Relaxed point defects in La2STe2 (Pnma)

Each is one defect in a periodic cell, named by the atoms that it adds and removes. Nearby atoms may have rearranged, and its site needn't be the most stable one. Unless it was free, the lattice is the bulk crystal's, which may come from another functional.

One S vacancy (La24S11Te24, charge +2), relaxed in r2SCAN+rVV10:
59
Lattice="0 0 11.6847 12.1654 0 0 0 12.9768 0" pbc="T T T"
La 2.482 5.422 0.059
La 2.481 9.72 0.059
S 4.586 3.217 0.626
S 4.679 7.565 0.631
S 4.587 11.919 0.625
Te 0.478 3.256 1.426
Te 0.474 11.88 1.426
Te 0.488 7.568 1.498
La 6.02 1.079 1.99
La 6.148 5.401 1.967
La 6.147 9.733 1.963
Te 9.194 1.074 2.324
Te 9.349 5.374 2.373
Te 9.349 9.753 2.371
Te 3.263 5.432 3.458
Te 3.264 9.727 3.46
La 12.025 1.082 3.622
Te 3.014 1.092 3.862
La 0.099 5.393 3.876
La 0.099 9.743 3.878
Te 6.605 3.232 4.329
Te 6.581 7.566 4.326
Te 6.607 11.892 4.325
S 10.784 7.564 5.192
S 10.879 3.159 5.262
S 10.872 11.975 5.258
La 8.583 5.425 5.73
La 8.586 9.705 5.731
La 8.58 1.079 5.798
La 3.777 3.402 5.947
La 3.629 7.567 5.936
La 3.776 11.74 5.945
S 1.439 5.424 6.474
S 1.442 9.716 6.474
Te 5.62 1.084 7.338
Te 5.691 5.46 7.369
Te 5.688 9.681 7.368
La 12.117 7.573 7.785
La 12.045 3.415 7.896
La 12.044 11.732 7.894
Te 8.894 3.251 8.214
Te 8.952 7.552 8.201
Te 8.893 11.865 8.212
Te 2.806 3.168 9.198
Te 2.806 11.972 9.196
Te 2.858 7.569 9.311
La 5.996 3.231 9.731
La 5.996 11.904 9.731
La 6.051 7.566 9.759
Te 11.678 1.081 10.077
Te 11.674 5.451 10.209
Te 11.673 9.687 10.208
S 7.429 1.082 11.075
S 7.483 5.382 11.073
S 7.484 9.753 11.071
La 9.646 3.246 11.575
La 9.665 7.565 11.636
La 9.643 11.887 11.573
La 2.432 1.084 11.681

One Te vacancy (La24S12Te23, charge +2), relaxed in r2SCAN+rVV10:
59
Lattice="0 0 11.6847 12.1654 0 0 0 12.9768 0" pbc="T T T"
La 2.472 5.429 0.102
La 2.474 9.712 0.098
S 4.62 3.149 0.671
S 4.657 7.569 0.661
S 4.628 11.988 0.666
Te 0.601 3.178 1.548
Te 0.47 7.571 1.508
Te 0.604 11.963 1.548
La 6.212 1.082 1.881
La 6.137 5.393 1.972
La 6.137 9.744 1.968
Te 9.303 1.077 2.347
Te 9.33 5.379 2.356
Te 9.331 9.75 2.355
Te 3.251 5.37 3.507
Te 3.25 9.789 3.508
La 12.069 1.081 3.831
La 0.06 5.405 3.88
La 0.06 9.733 3.881
Te 6.457 3.176 4.32
Te 6.544 7.568 4.326
Te 6.462 11.957 4.316
S 10.722 3.234 5.201
S 10.75 7.568 5.205
S 10.724 11.908 5.2
La 8.538 5.403 5.728
La 8.539 9.732 5.727
La 8.509 1.078 5.786
La 3.597 7.572 5.944
La 3.639 3.357 6.065
La 3.643 11.789 6.065
S 1.602 1.082 6.163
S 1.4 5.416 6.479
S 1.401 9.725 6.478
Te 5.582 1.089 7.38
Te 5.632 5.43 7.372
Te 5.632 9.709 7.37
La 12.094 3.255 7.764
La 12.08 7.573 7.811
La 12.096 11.892 7.765
Te 8.914 3.25 8.204
Te 8.905 7.561 8.197
Te 8.917 11.866 8.203
Te 2.832 3.297 9.283
Te 2.834 7.569 9.328
Te 2.832 11.85 9.283
La 6.032 3.247 9.759
La 6.019 7.569 9.767
La 6.031 11.89 9.75
Te 11.694 1.084 10.108
Te 11.7 5.383 10.182
Te 11.701 9.755 10.181
S 7.544 1.08 11.032
S 7.48 5.393 11.071
S 7.483 9.746 11.07
La 2.459 1.084 11.58
La 9.719 3.248 11.582
La 9.692 7.569 11.59
La 9.722 11.889 11.583

One La vacancy (La23S12Te24, charge -3), loosely relaxed in r2SCAN+rVV10:
59
Lattice="0 0 11.6847 12.1654 0 0 0 12.9768 0" pbc="T T T"
La 2.481 5.289 0.09
La 2.48 9.865 0.09
S 4.774 3.404 0.645
S 4.684 7.571 0.639
S 4.774 11.75 0.649
Te 0.486 3.225 1.51
Te 0.53 7.574 1.485
Te 0.482 11.918 1.513
La 5.983 1.087 1.887
La 6.183 5.443 1.942
La 6.179 9.703 1.94
Te 9.249 1.082 2.341
Te 9.34 9.711 2.35
Te 9.341 5.427 2.352
Te 3.275 5.437 3.521
Te 3.275 9.733 3.519
Te 3.259 1.094 3.6
La 0.071 1.082 3.806
La 0.083 5.386 3.838
La 0.082 9.745 3.843
Te 6.552 3.245 4.321
Te 6.556 11.898 4.319
Te 6.566 7.57 4.364
S 10.755 3.247 5.215
S 10.752 7.571 5.194
S 10.753 11.9 5.212
La 8.554 1.086 5.719
La 8.576 5.397 5.726
La 8.573 9.743 5.722
La 3.596 3.25 5.998
La 3.592 7.579 5.971
La 3.599 11.906 5.997
S 1.347 1.09 6.47
S 1.375 5.445 6.459
S 1.378 9.713 6.459
Te 5.633 1.089 7.358
Te 5.638 5.435 7.35
Te 5.639 9.723 7.352
La 12.102 3.231 7.83
La 12.093 7.581 7.793
La 12.102 11.929 7.828
Te 8.882 3.255 8.179
Te 8.921 7.562 8.179
Te 8.883 11.869 8.175
Te 2.847 3.247 9.274
Te 2.849 11.912 9.272
Te 2.822 7.581 9.362
La 5.969 3.252 9.744
La 6.013 7.575 9.739
La 5.969 11.898 9.748
Te 11.619 1.089 10.17
Te 11.693 5.407 10.178
Te 11.687 9.747 10.178
S 7.444 1.091 11.04
S 7.544 5.452 11.027
S 7.542 9.699 11.028
La 9.7 3.233 11.588
La 9.711 7.573 11.572
La 9.698 11.918 11.586

One La vacancy (La23S12Te24, charge -2, atomic moments summing to 0.6 μB), relaxed in r2SCAN+rVV10:
59
Lattice="0 0 11.6847 12.1654 0 0 0 12.9768 0" pbc="T T T"
La 2.486 5.292 0.099
La 2.48 9.847 0.111
S 4.773 3.405 0.646
S 4.685 7.574 0.639
S 4.768 11.745 0.639
Te 0.495 3.221 1.493
Te 0.531 7.576 1.482
Te 0.499 11.952 1.486
La 5.98 1.08 1.888
La 6.183 5.448 1.947
La 6.179 9.705 1.944
Te 9.26 1.078 2.344
Te 9.344 5.431 2.365
Te 9.342 9.708 2.358
Te 3.279 5.435 3.519
Te 3.278 9.743 3.512
Te 3.254 1.107 3.59
La 0.064 1.089 3.811
La 0.08 5.39 3.837
La 0.076 9.757 3.831
Te 6.569 3.247 4.321
Te 6.56 11.901 4.322
Te 6.572 7.579 4.374
S 10.752 3.254 5.214
S 10.757 7.576 5.191
S 10.747 11.898 5.204
La 8.554 1.085 5.717
La 8.576 5.403 5.728
La 8.575 9.746 5.725
La 3.601 3.25 5.992
La 3.595 7.58 5.966
La 3.6 11.919 5.974
S 1.382 9.711 6.445
S 1.348 1.085 6.47
S 1.386 5.446 6.456
Te 5.631 1.088 7.36
Te 5.644 5.427 7.357
Te 5.621 9.732 7.367
La 12.118 3.249 7.806
La 12.093 7.582 7.785
La 12.102 11.905 7.8
Te 8.903 3.231 8.211
Te 8.917 7.562 8.182
Te 8.886 11.884 8.19
Te 2.836 3.231 9.275
Te 2.824 11.891 9.265
Te 2.821 7.58 9.353
La 6.018 7.572 9.745
La 5.972 3.245 9.753
La 5.976 11.903 9.753
Te 11.594 1.076 10.158
Te 11.679 5.4 10.17
Te 11.678 9.744 10.175
S 7.454 1.088 11.049
S 7.544 5.447 11.035
S 7.541 9.701 11.033
La 9.687 3.249 11.612
La 9.705 7.57 11.575
La 9.683 11.893 11.604

One interstitial Te atom (La24S12Te25, charge -2), loosely relaxed in r2SCAN+rVV10:
61
Lattice="0 0 11.6847 12.1654 0 0 0 12.9768 0" pbc="T T T"
La 2.265 0.98 0.012
La 9.787 3.249 0.017
La 2.265 5.509 0.013
La 2.399 9.738 0.097
S 4.516 7.645 0.611
S 4.51 11.825 0.613
Te 4.207 3.243 0.79
S 7.248 3.244 0.792
Te 0.385 7.612 1.505
Te 0.383 11.856 1.507
Te 0.426 3.244 1.562
La 6.149 1.015 1.932
La 6.15 5.474 1.931
La 6.048 9.734 1.942
Te 9.238 9.729 2.345
Te 9.355 0.947 2.408
Te 9.356 5.538 2.405
Te 3.198 1.019 3.536
Te 3.201 5.494 3.533
Te 3.176 9.744 3.515
La 0.024 1.072 3.889
La 0.026 5.412 3.887
La 0.005 9.73 3.879
Te 6.48 7.586 4.345
Te 6.485 11.873 4.344
Te 6.501 3.242 4.378
S 10.707 3.244 5.22
S 10.718 7.589 5.191
S 10.715 11.873 5.191
La 8.479 1.086 5.722
La 8.477 5.404 5.718
La 8.516 9.727 5.679
La 3.569 3.246 5.965
La 3.526 7.568 5.967
La 3.527 11.902 5.966
S 1.33 1.075 6.494
S 1.333 5.415 6.491
S 1.326 9.734 6.464
Te 5.533 9.738 7.273
Te 5.547 1.091 7.393
Te 5.546 5.407 7.391
La 12.055 3.25 7.805
La 11.994 7.589 7.774
La 11.99 11.884 7.774
Te 8.823 7.614 8.118
Te 8.818 11.831 8.116
Te 8.87 3.236 8.215
Te 2.802 3.248 9.282
Te 2.711 7.621 9.275
Te 2.707 11.856 9.272
La 5.882 7.654 9.688
La 5.874 11.82 9.689
La 6.094 3.248 9.862
Te 11.571 1.05 10.128
Te 11.573 5.445 10.129
Te 11.605 9.733 10.152
S 7.44 0.664 10.963
S 7.44 5.82 10.959
S 7.412 9.736 11.04
La 9.576 7.608 11.558
La 9.575 11.858 11.558

One interstitial La atom (La25S12Te24, charge +3), relaxed in r2SCAN+rVV10:
61
Lattice="0 0 11.6847 12.1654 0 0 0 12.9768 0" pbc="T T T"
La 2.468 1.074 0.094
La 2.467 5.409 0.093
La 2.542 9.73 0.095
S 4.685 7.573 0.618
S 4.687 11.886 0.618
S 4.644 3.24 0.65
Te 0.507 7.579 1.475
Te 0.508 11.878 1.477
Te 0.264 3.237 1.575
La 6.098 1.018 1.913
La 6.097 5.464 1.911
La 6.183 9.727 1.946
Te 9.386 9.724 2.321
Te 9.274 0.426 2.378
Te 9.273 6.05 2.365
La 9.544 3.241 2.98
Te 3.287 1.115 3.471
Te 3.286 5.389 3.473
Te 3.281 9.74 3.474
La 0.218 0.91 3.936
La 0.216 5.561 3.934
La 0.116 9.724 3.871
Te 6.691 3.238 4.281
Te 6.521 7.587 4.36
Te 6.517 11.863 4.355
S 10.795 7.596 5.243
S 10.793 11.856 5.244
S 10.855 3.238 5.285
La 8.577 9.729 5.704
La 8.523 0.9 5.867
La 3.612 3.242 5.948
La 8.524 5.575 5.866
La 3.635 7.594 5.959
La 3.631 11.869 5.958
S 1.468 1.087 6.5
S 1.468 5.399 6.5
S 1.465 9.731 6.47
Te 5.605 1.101 7.335
Te 5.607 5.386 7.335
Te 5.636 9.736 7.35
La 12.158 7.588 7.798
La 12.158 11.877 7.799
La 0.02 3.246 7.854
Te 8.912 3.233 8.109
Te 8.941 7.623 8.216
Te 8.943 11.819 8.22
Te 2.836 3.246 9.344
Te 2.859 7.549 9.335
Te 2.861 11.916 9.335
La 5.971 3.24 9.731
La 6.017 7.559 9.704
La 6.02 11.899 9.708
Te 11.705 1.061 10.162
Te 11.706 5.423 10.162
Te 11.808 9.729 10.153
S 7.508 1.121 11.038
S 7.501 5.371 11.035
S 7.486 9.732 11.03
La 9.629 3.24 11.168
La 9.721 7.685 11.449
La 9.725 11.768 11.459

S in place of one La atom (La23S13Te24, charge +1), loosely relaxed in r2SCAN+rVV10:
60
Lattice="0 0 11.6847 12.1654 0 0 0 12.9768 0" pbc="T T T"
La 9.661 7.568 0.033
La 2.66 5.482 0.156
La 2.636 9.685 0.151
S 4.673 3.228 0.636
S 4.67 11.906 0.642
S 4.743 7.573 0.681
Te 0.355 3.495 1.095
Te 0.393 11.725 1.193
Te 0.521 7.569 1.569
La 6.223 1.069 1.916
La 6.151 5.374 2.026
La 6.158 9.763 2.024
Te 9.424 1.072 2.33
Te 9.3 5.373 2.383
Te 9.316 9.751 2.378
S 1.036 1.009 2.638
Te 3.317 1.087 3.538
Te 3.204 5.341 3.519
Te 3.216 9.821 3.519
La 0 5.354 3.931
La 0.012 9.775 3.935
Te 6.491 3.168 4.356
Te 6.551 7.562 4.36
Te 6.516 11.937 4.358
S 10.635 3.372 5.244
S 10.778 7.561 5.257
S 10.648 11.745 5.257
La 8.71 1.073 5.646
La 8.553 5.369 5.794
La 8.56 9.759 5.789
La 3.599 7.57 5.919
La 3.517 3.237 6.055
La 3.533 11.904 6.052
S 1.417 1.079 6.526
S 1.376 5.442 6.533
S 1.388 9.705 6.53
Te 5.599 1.082 7.35
Te 5.591 5.436 7.359
Te 5.592 9.697 7.366
La 12.053 3.183 7.742
La 0.003 7.589 7.831
La 12.053 11.946 7.755
Te 8.874 3.215 8.224
Te 8.876 11.896 8.226
Te 9.052 7.539 8.358
Te 2.778 3.341 9.349
Te 2.839 7.57 9.374
Te 2.783 11.825 9.356
La 5.955 3.251 9.699
La 6.054 7.567 9.75
La 5.955 11.878 9.703
Te 11.594 1.081 10.142
Te 11.712 9.868 10.448
Te 11.681 5.235 10.461
S 7.397 1.075 10.997
S 7.449 5.398 11.087
S 7.457 9.738 11.086
La 9.469 3.162 11.57
La 9.501 11.95 11.561
La 2.417 1.106 11.68

S in place of one La atom (La23S13Te24, charge -1), loosely relaxed in r2SCAN+rVV10:
60
Lattice="0 0 11.6847 12.1654 0 0 0 12.9768 0" pbc="T T T"
La 2.465 5.346 0.25
La 2.465 9.798 0.248
S 4.744 3.46 0.65
S 4.741 11.682 0.649
S 4.677 7.572 0.675
Te 0.483 3.23 1.538
Te 0.488 7.573 1.55
Te 0.476 11.908 1.538
La 5.948 1.08 1.879
La 6.201 5.466 1.972
La 6.201 9.681 1.969
Te 9.224 1.074 2.353
Te 9.345 5.442 2.389
Te 9.344 9.684 2.393
Te 3.215 1.094 3.533
Te 3.258 9.7 3.547
Te 3.257 5.463 3.551
La 0.017 1.079 3.805
La 0.07 5.374 3.906
La 0.069 9.76 3.909
Te 6.531 3.249 4.305
Te 6.534 11.886 4.307
Te 6.542 7.571 4.427
S 10.679 3.247 5.207
S 10.681 11.893 5.206
S 10.792 7.567 5.252
La 8.508 1.082 5.699
La 8.537 5.4 5.754
La 8.539 9.739 5.753
La 3.596 3.211 5.905
La 3.595 11.936 5.903
La 3.6 7.576 6.025
S 1.314 1.086 6.464
S 1.409 5.335 6.576
S 1.407 9.811 6.577
Te 5.603 1.086 7.311
Te 5.563 5.388 7.414
Te 5.56 9.761 7.41
La 11.958 3.199 7.792
La 11.96 11.953 7.79
La 12.093 7.574 7.852
Te 8.829 3.234 8.196
Te 8.913 7.562 8.208
Te 8.829 11.88 8.195
Te 2.773 3.159 9.288
Te 2.78 11.993 9.285
Te 2.819 7.57 9.421
La 5.989 3.185 9.773
La 6.025 7.572 9.773
La 5.987 11.962 9.772
Te 11.642 1.082 10.172
Te 11.713 5.379 10.193
Te 11.71 9.765 10.188
S 3.419 1.094 10.493
S 7.485 1.084 11.061
S 7.544 5.429 11.052
S 7.543 9.716 11.052
La 9.708 3.243 11.63
La 9.711 7.572 11.591
La 9.704 11.897 11.627

S in place of one La atom (La23S13Te24, charge -3), loosely relaxed in r2SCAN+rVV10:
60
Lattice="0 0 11.6847 12.1654 0 0 0 12.9768 0" pbc="T T T"
La 2.438 5.314 0.103
La 2.511 9.775 0.262
S 4.699 3.429 0.649
S 4.663 7.501 0.67
S 4.81 11.422 0.762
Te 0.443 3.248 1.528
Te 0.486 7.595 1.535
Te 0.496 11.919 1.548
La 5.793 0.974 1.747
La 6.162 5.394 1.967
La 6.272 9.535 2.009
Te 9.173 1.09 2.355
Te 9.304 5.463 2.378
Te 9.388 9.726 2.397
Te 3.244 5.43 3.546
Te 3.187 1.073 3.586
Te 3.266 9.656 3.587
La 0.004 1.103 3.807
La 0.038 5.422 3.86
La 0.086 9.79 3.918
Te 6.504 3.195 4.284
Te 6.522 11.856 4.284
Te 6.543 7.508 4.449
S 10.707 3.269 5.218
S 10.736 7.64 5.229
S 10.698 11.928 5.226
La 8.492 1.073 5.69
La 8.544 5.364 5.749
La 8.535 9.736 5.743
La 3.576 3.258 5.971
La 3.579 7.55 6.034
La 3.599 11.918 5.958
S 1.307 5.545 6.448
S 1.319 1.122 6.491
S 1.399 9.881 6.591
Te 5.598 1.039 7.274
Te 5.64 5.393 7.369
Te 5.588 9.732 7.405
La 12.024 3.273 7.829
La 12.064 7.644 7.826
La 11.989 12.019 7.824
Te 8.809 3.211 8.189
Te 8.899 7.547 8.196
Te 8.85 11.863 8.191
Te 2.724 3.606 9.119
Te 2.806 7.695 9.399
Te 2.861 12.033 9.464
La 5.812 3.091 9.725
La 6.01 7.527 9.771
La 5.997 11.915 9.811
Te 11.643 1.122 10.197
Te 11.639 5.439 10.189
Te 11.71 9.806 10.204
S 3.984 0.871 10.66
S 7.518 1.056 11.046
S 7.508 5.394 11.047
S 7.578 9.648 11.058
La 9.636 3.242 11.607
La 9.693 7.586 11.591
La 9.713 11.939 11.638

S in place of one La atom (La23S13Te24, charge -2, atomic moments summing to 0.6 μB), loosely relaxed in r2SCAN+rVV10:
60
Lattice="0 0 11.6847 12.1654 0 0 0 12.9768 0" pbc="T T T"
La 2.455 5.337 0.185
La 2.492 9.789 0.258
S 4.717 3.429 0.647
S 4.673 7.537 0.673
S 4.785 11.552 0.721
Te 0.462 3.244 1.534
Te 0.487 7.583 1.541
Te 0.482 11.914 1.538
La 5.875 1.032 1.828
La 6.18 5.424 1.965
La 6.242 9.609 1.989
Te 9.196 1.084 2.354
Te 9.327 5.448 2.38
Te 9.372 9.708 2.392
Te 3.249 5.447 3.544
Te 3.202 1.082 3.569
Te 3.265 9.675 3.567
La 0.015 1.092 3.807
La 0.056 5.399 3.881
La 0.08 9.776 3.912
Te 6.518 3.219 4.292
Te 6.529 11.869 4.3
Te 6.542 7.541 4.432
S 10.696 3.26 5.213
S 10.771 7.6 5.241
S 10.691 11.911 5.218
La 8.5 1.079 5.697
La 8.538 5.382 5.746
La 8.539 9.738 5.748
La 3.578 3.241 5.935
La 3.596 11.921 5.935
La 3.591 7.566 6.027
S 1.316 1.106 6.486
S 1.359 5.435 6.508
S 1.401 9.842 6.584
Te 5.597 1.07 7.287
Te 5.6 5.391 7.396
Te 5.581 9.75 7.408
La 11.991 3.235 7.815
La 12.08 7.604 7.841
La 11.971 11.986 7.812
Te 8.82 3.225 8.19
Te 8.906 7.551 8.199
Te 8.831 11.876 8.193
Te 2.767 3.443 9.196
Te 2.812 7.615 9.411
Te 2.812 11.975 9.363
La 5.908 3.135 9.748
La 6.019 7.557 9.77
La 5.966 11.962 9.799
Te 11.65 1.102 10.191
Te 11.678 5.414 10.199
Te 11.709 9.782 10.195
S 3.687 0.942 10.555
S 7.522 5.408 11.046
S 7.494 1.075 11.059
S 7.562 9.684 11.054
La 9.677 3.244 11.616
La 9.7 7.578 11.589
La 9.701 11.917 11.625

Te in place of one La atom (La23S12Te25, charge +1), relaxed in r2SCAN+rVV10:
60
Lattice="0 0 11.6847 12.1654 0 0 0 12.9768 0" pbc="T T T"
La 2.514 5.392 0.176
La 2.516 9.729 0.176
S 4.756 3.384 0.638
S 4.759 11.742 0.639
S 4.692 7.565 0.66
Te 0.464 3.175 1.438
Te 0.47 11.955 1.432
Te 0.497 7.562 1.507
La 5.994 1.074 1.914
La 6.191 5.429 1.974
La 6.193 9.703 1.972
Te 9.258 1.071 2.352
Te 9.369 5.434 2.389
Te 9.374 9.698 2.382
Te 3.202 1.085 3.504
Te 3.267 5.432 3.509
Te 3.266 9.724 3.505
La 0.025 1.072 3.857
La 0.094 5.398 3.872
La 0.092 9.712 3.88
Te 6.551 3.235 4.34
Te 6.549 11.89 4.342
Te 6.579 7.562 4.407
S 10.725 3.259 5.175
S 10.806 7.562 5.223
S 10.727 11.864 5.172
La 8.518 1.076 5.726
La 8.557 5.389 5.758
La 8.556 9.736 5.757
La 3.613 3.202 5.896
La 3.613 11.934 5.896
La 3.619 7.563 5.973
S 1.347 1.075 6.486
S 1.437 5.401 6.491
S 1.431 9.74 6.492
Te 5.583 1.081 7.407
Te 5.567 5.36 7.412
Te 5.552 9.779 7.409
La 12.071 3.311 7.714
La 12.07 11.833 7.712
La 12.102 7.57 7.835
Te 8.939 3.175 8.247
Te 8.91 7.555 8.186
Te 8.935 11.921 8.239
Te 2.775 3.232 9.357
Te 2.83 7.558 9.378
Te 2.782 11.892 9.359
La 6.042 3.239 9.788
La 6.024 7.567 9.751
La 6.046 11.894 9.788
Te 11.574 1.085 10.068
Te 11.706 5.385 10.185
Te 11.708 9.75 10.183
S 7.489 1.081 11.07
S 7.551 5.439 11.058
S 7.552 9.696 11.055
Te 2.003 1.065 11.221
La 9.722 7.565 11.569
La 9.645 3.295 11.654
La 9.646 11.837 11.651

Te in place of one La atom (La23S12Te25, charge -1), relaxed in r2SCAN+rVV10:
60
Lattice="0 0 11.6847 12.1654 0 0 0 12.9768 0" pbc="T T T"
La 2.452 5.375 0.234
La 2.457 9.768 0.234
S 4.738 3.468 0.66
S 4.672 7.571 0.668
S 4.737 11.679 0.659
Te 0.486 3.233 1.534
Te 0.47 7.57 1.544
Te 0.485 11.905 1.533
La 5.985 1.085 1.893
La 6.198 5.471 1.977
La 6.2 9.678 1.973
Te 9.236 1.074 2.366
Te 9.34 5.431 2.383
Te 9.341 9.7 2.384
Te 3.232 1.093 3.531
Te 3.255 5.466 3.543
Te 3.259 9.695 3.539
La 0.035 1.077 3.812
La 0.064 5.374 3.895
La 0.065 9.758 3.898
Te 6.535 3.249 4.309
Te 6.536 11.889 4.308
Te 6.542 7.571 4.415
S 10.689 3.241 5.203
S 10.782 7.569 5.243
S 10.694 11.898 5.206
La 8.51 1.081 5.711
La 8.545 5.404 5.745
La 8.548 9.735 5.742
La 3.596 3.223 5.901
La 3.597 11.923 5.897
La 3.595 7.571 6.016
S 1.332 1.084 6.481
S 1.393 5.357 6.546
S 1.394 9.785 6.545
Te 5.575 1.087 7.334
Te 5.589 5.394 7.391
Te 5.582 9.752 7.386
La 11.97 3.207 7.79
La 12.083 7.572 7.845
La 11.977 11.939 7.793
Te 8.838 3.241 8.188
Te 8.905 7.563 8.2
Te 8.841 11.876 8.187
Te 2.781 3.34 9.255
Te 2.799 11.81 9.254
Te 2.812 7.57 9.403
La 6.008 3.202 9.765
La 6.017 7.574 9.76
La 6.004 11.949 9.763
Te 11.628 1.083 10.16
Te 11.69 5.389 10.196
Te 11.691 9.751 10.193
Te 3.336 1.095 10.812
S 7.505 1.086 11.067
S 7.534 5.437 11.053
S 7.536 9.71 11.052
La 9.709 3.236 11.627
La 9.697 7.572 11.588
La 9.711 11.906 11.623

Te in place of one La atom (La23S12Te25, charge -3), loosely relaxed in r2SCAN+rVV10:
60
Lattice="0 0 11.6847 12.1654 0 0 0 12.9768 0" pbc="T T T"
La 2.427 5.396 0.114
La 2.417 9.776 0.097
La 2.425 1.098 0.186
S 4.693 3.247 0.626
S 4.657 7.581 0.628
S 4.67 11.909 0.615
Te 0.473 3.232 1.508
Te 0.442 7.588 1.49
Te 0.46 11.916 1.487
La 6.15 5.394 1.92
La 6.124 9.755 1.936
La 6.205 1.078 1.973
Te 9.409 1.069 2.32
Te 9.322 5.431 2.271
Te 9.294 9.674 2.251
Te 3.258 5.465 3.439
Te 3.344 1.182 3.457
Te 3.229 9.766 3.466
La 0.052 5.353 3.843
La 0.013 9.816 3.855
Te 6.664 3.252 4.306
Te 6.493 7.538 4.285
Te 6.548 11.885 4.339
Te 0.267 0.482 5.041
S 10.704 7.551 5.173
S 10.345 11.447 5.199
S 10.629 3.539 5.262
La 8.813 1.041 5.617
La 3.731 3.32 5.843
La 8.551 5.413 5.755
La 8.403 9.625 5.791
La 3.555 7.598 5.917
La 3.539 11.995 5.853
S 1.439 5.445 6.439
S 1.391 9.674 6.459
S 1.829 1.362 6.781
Te 5.69 1.1 7.286
Te 5.599 5.46 7.358
Te 5.486 9.759 7.353
La 12.065 3.282 7.736
La 12.057 7.569 7.744
La 12.04 11.887 7.679
Te 8.897 3.197 8.204
Te 8.874 7.54 8.231
Te 8.882 11.892 8.222
Te 2.786 7.569 9.337
Te 2.788 11.897 9.327
Te 2.83 3.277 9.358
La 6.002 3.236 9.71
La 5.958 7.598 9.726
La 5.975 11.934 9.698
Te 11.696 1.078 10.106
Te 11.675 5.409 10.122
Te 11.66 9.727 10.117
S 7.47 1.089 11.03
S 7.451 5.416 11.007
S 7.432 9.756 11.005
La 9.656 7.566 11.519
La 9.718 3.215 11.571
La 9.696 11.908 11.56

La in place of one S atom (La25S11Te24, charge +1), loosely relaxed in r2SCAN+rVV10:
60
Lattice="0 0 11.6847 12.1654 0 0 0 12.9768 0" pbc="T T T"
La 2.474 5.52 0.221
La 2.474 9.638 0.222
La 2.54 1.099 0.345
S 4.702 7.57 0.631
S 4.653 3.234 0.65
S 4.653 11.911 0.652
Te 0.467 3.234 1.493
Te 0.379 7.576 1.521
Te 0.475 11.914 1.5
La 6.182 1.084 1.96
La 6.189 5.409 1.957
La 6.19 9.737 1.958
Te 9.377 1.086 2.314
Te 9.343 5.396 2.336
Te 9.346 9.758 2.336
Te 3.256 5.503 3.431
Te 3.258 9.608 3.427
Te 3.231 1.081 3.611
La 0.065 1.076 3.918
La 0.052 5.416 3.874
La 0.053 9.718 3.873
Te 6.613 3.235 4.316
Te 6.547 7.573 4.324
Te 6.61 11.915 4.317
S 10.728 3.223 5.169
S 10.723 7.566 5.2
S 10.726 11.91 5.173
La 8.604 1.078 5.713
La 8.568 5.447 5.704
La 8.565 9.694 5.713
La 3.692 11.646 5.745
La 3.701 3.477 5.761
La 3.575 7.566 5.993
S 1.441 5.451 6.427
S 1.439 9.69 6.42
Te 5.654 5.425 7.345
Te 5.647 9.706 7.349
Te 5.408 1.064 7.365
La 11.923 3.504 7.742
La 11.925 11.651 7.743
La 12.061 7.58 7.79
La 2.355 1.084 8.205
Te 8.847 3.213 8.184
Te 8.917 7.568 8.201
Te 8.841 11.932 8.186
Te 2.834 3.707 9.369
Te 2.808 7.574 9.368
Te 2.827 11.435 9.362
La 6.007 7.567 9.729
La 6.017 3.258 9.754
La 6.014 11.866 9.766
Te 11.862 1.078 9.989
Te 11.659 5.443 10.212
Te 11.656 9.697 10.21
S 7.506 1.076 11.034
S 7.502 5.376 11.046
S 7.502 9.752 11.047
La 9.686 3.26 11.566
La 9.625 7.574 11.583
La 9.692 11.896 11.563

La in place of one S atom (La25S11Te24, charge +5), loosely relaxed in r2SCAN+rVV10:
60
Lattice="0 0 11.6847 12.1654 0 0 0 12.9768 0" pbc="T T T"
La 2.492 1.094 0.224
La 2.499 5.561 0.182
La 2.502 9.594 0.182
S 4.595 3.167 0.647
S 4.727 7.57 0.637
S 4.599 11.975 0.639
Te 0.595 3.233 1.458
Te 0.403 7.577 1.493
Te 0.593 11.913 1.46
La 6.127 1.082 1.824
La 6.194 5.401 1.941
La 6.195 9.741 1.939
Te 9.132 1.074 2.19
Te 9.365 5.367 2.293
Te 9.365 9.765 2.295
Te 3.27 5.474 3.41
Te 3.272 9.683 3.412
La 11.781 1.087 3.492
La 0.06 5.418 3.844
La 0.056 9.727 3.845
Te 6.555 3.167 4.257
Te 6.566 7.569 4.278
Te 6.561 11.967 4.253
S 10.677 3.241 5.119
S 10.679 11.903 5.115
S 10.758 7.566 5.163
Te 1.735 1.082 5.677
La 8.568 5.437 5.662
La 8.571 9.698 5.663
La 8.553 1.081 5.753
La 3.828 3.604 5.844
La 3.838 11.539 5.846
La 3.625 7.573 5.942
S 1.448 5.468 6.403
S 1.443 9.675 6.398
Te 5.737 5.481 7.347
Te 5.743 9.659 7.337
Te 5.574 1.088 7.356
La 11.979 3.471 7.664
La 11.978 11.67 7.662
La 12.097 7.576 7.775
Te 8.913 3.233 8.18
Te 8.948 7.558 8.168
Te 8.914 11.889 8.178
La 2.707 1.074 8.469
Te 2.907 3.827 9.311
Te 2.851 7.566 9.317
Te 2.909 11.3 9.298
La 6.097 11.834 9.744
La 6.099 3.301 9.754
La 6.055 7.573 9.756
Te 11.956 1.078 9.906
Te 11.713 5.418 10.165
Te 11.711 9.723 10.168
S 7.523 1.079 10.955
S 7.522 5.392 11.04
S 7.525 9.752 11.038
La 9.732 3.273 11.494
La 9.733 11.863 11.5
La 9.681 7.569 11.555
